Crystal record: BaBiSbO4 (C2/m)

BaBiSbO4 was modelled from BaBi2O4 (C2/m; itself a constructed crystal) by replacing 50% of the Bi by Sb in an ordered pattern.

rev-vdW-DF2: plane-wave DFT (VASP), gave the structure
HSE06+D3(BJ): hybrid DFT (VASP), at the rev-vdW-DF2 geometry
MACE-MPA-0+D3(BJ): machine-learned potential, relaxed for itself

Computing times, on virtual CPUs of a shared Intel Xeon server
Method | k-points | One run
rev-vdW-DF2 (VASP) | 5×4×5 | 2.4 min on 8 CPUs
r2SCAN+D3(BJ) (VASP) | 5×4×5 | 3.9 min on 8 CPUs
MS0 (VASP) | 5×4×5 | 6.5 min on 4 CPUs
DD-PBE0 (VASP) | 3×2×3 | 4.5 min on 16 CPUs
HSE06+D3(BJ) (VASP) | 3×2×3 | 5.1 min on 16 CPUs
MACE-MPA-0+D3(BJ) | n/a | under 1 s on 1 CPU
One run is the wall time to compute the 14-atom cell from scratch, at fixed geometry with those k-points, plus any analysis of its bands, orbitals and charges, which differs between methods. One run of DD-PBE0 (VASP) leaves out the run for its permittivity.

Spin-orbit coupling is left out of the properties listed below, though the crystal holds Bi and Sb.

Property | Method and value
Band gap (eV) | rev-vdW-DF2 gives 2.68, HSE06+D3(BJ) gives 3.80
Formation energy (eV/atom) | rev-vdW-DF2 gives −1.944, MACE-MPA-0+D3(BJ) gives −1.977
Volume per atom (Å³) | rev-vdW-DF2 gives 20.29, MACE-MPA-0+D3(BJ) gives 21.02
Bulk modulus (GPa) | MACE-MPA-0+D3(BJ) gives 25
Harmonic-mean electron mass (m_e) | rev-vdW-DF2 gives 2.195
Harmonic-mean hole mass (m_e) | rev-vdW-DF2 gives 1.36

In rev-vdW-DF2 the gap is indirect; the valence edge is mainly O p.

At 0 K, MACE-MPA-0+D3(BJ) finds no imaginary vibration in a supercell of 56 atoms. Its rev-vdW-DF2 energy of mixing from BaBi2O4 and BaSb2O4 in the C2/m structure is −4 meV/atom.

Monoclinic, C2/m (No. 12), with a = 19.637 Å, b = 4.357 Å, c = 6.705 Å, β = 98.0°
O 4i (0.0895, 0, 0.156), 4i (0.8105, 0, 0.138), 4i (0.3202, 0, 0.613), 4i (0.4119, 0, 0.063)
Ba 4i (0.2448, 0, 0.254)
Sb 4i (0.0906, 0, 0.852)
Bi 4i (0.5783, 0, 0.260)

Ba has 7 O at 2.65 to 3.03 Å; Bi has 4 O at 2.06 to 2.31 Å; Sb has 4 O at 1.93 to 2.25 Å.